Relaxed surfaces of Y3MnCo8 (R-3m)

Miller indices refer to the conventional cell with roughly a = 5.0 Å, c = 24.6 Å. A slab's termination, or an adsorbate's site, needn't be the most stable one. Unless it was free, the lattice is the bulk crystal's, which may come from another functional.

A (01-15) slab (64 Co, 8 Mn and 24 Y atoms, net moment 117.3 μB), relaxed in r2SCAN:
96
Lattice="10.1252 0 0 2.5313 10.8659 0 0 0 28.2795" pbc="T T F"
Y 2.545 10.478 7.818
Co 6.398 7.881 8.135
Co 8.818 7.876 8.133
Y 10.128 5.464 8.173
Y 5.065 5.432 8.254
Co 3.867 8 8.331
Co 11.32 7.972 8.309
Co 5.238 9.809 8.84
Co 10.003 9.8 8.864
Co 2.328 1.205 9.132
Co 7.844 1.236 9.093
Mn 2.606 3.877 9.136
Mn 7.558 3.886 9.116
Y 5.092 1.768 9.189
Co 7.606 6.378 9.518
Co 2.533 6.313 9.575
Co 7.611 9.206 9.584
Y 10.145 2.522 9.845
Co 2.504 8.682 10.071
Co 3.762 10.727 10.599
Co 11.415 10.745 10.604
Co 6.315 10.741 10.715
Co 8.903 10.733 10.717
Y 5.228 7.811 10.841
Y 9.951 7.772 10.858
Co 6.285 4.975 11.023
Co 1.236 4.986 11.085
Co 3.916 4.985 11.056
Co 8.888 4.954 11.091
Y 2.665 2.488 11.73
Y 7.491 2.49 11.726
Co 2.453 6.908 11.93
Co 7.596 6.623 12.177
Co 7.6 9.233 12.26
Co 2.531 9.272 12.305
Mn 5.068 1.03 12.498
Mn 10.128 1.02 12.486
Co 10.136 3.528 12.769
Co 5.07 3.57 12.789
Co 5.124 5.985 12.94
Co 10.085 5.876 13.084
Y 5.06 10.407 13.177
Y 10.128 10.403 13.183
Co 3.82 7.805 13.835
Co 6.351 7.832 13.826
Co 8.833 7.814 13.856
Co 11.403 7.819 13.852
Y 2.586 5.055 14.032
Y 7.539 4.883 14.248
Co 1.292 2.124 14.424
Co 6.305 2.133 14.445
Co 8.848 2.119 14.427
Co 3.774 2.107 14.454
Y 2.529 10.402 15.096
Y 7.597 10.397 15.102
Co 10.166 4.062 15.196
Co 5.001 3.953 15.34
Co 5.055 6.368 15.49
Co 10.115 6.41 15.51
Mn 5.057 8.908 15.781
Mn 10.122 8.918 15.793
Co 2.525 0.705 16.019
Co 7.594 0.666 15.974
Co 2.529 3.316 16.103
Co 7.672 3.03 16.35
Y 7.461 7.45 16.549
Y 2.634 7.449 16.553
Co 1.237 4.984 17.188
Co 6.21 4.953 17.223
Co 8.889 4.953 17.195
Co 3.84 4.963 17.257
Y 4.897 2.127 17.438
Y 10.299 2.166 17.422
Co 3.754 10.071 17.562
Co 6.341 10.063 17.565
Co 8.894 10.077 17.68
Co 11.367 10.059 17.675
Co 7.621 1.256 18.209
Y 10.106 7.416 18.434
Co 2.514 0.732 18.695
Co 7.592 3.625 18.704
Co 2.519 3.56 18.762
Mn 7.52 6.061 19.143
Y 5.033 8.17 19.09
Co 7.797 8.733 19.148
Mn 2.567 6.052 19.164
Co 2.281 8.702 19.187
Co 0.122 0.138 19.415
Co 4.888 0.129 19.439
Co 6.258 1.938 19.949
Co 8.931 1.966 19.971
Y 5.06 4.506 20.025
Co 1.307 2.063 20.147
Co 3.727 2.057 20.145
Y 10.123 4.474 20.106
Y 10.112 10.326 20.461
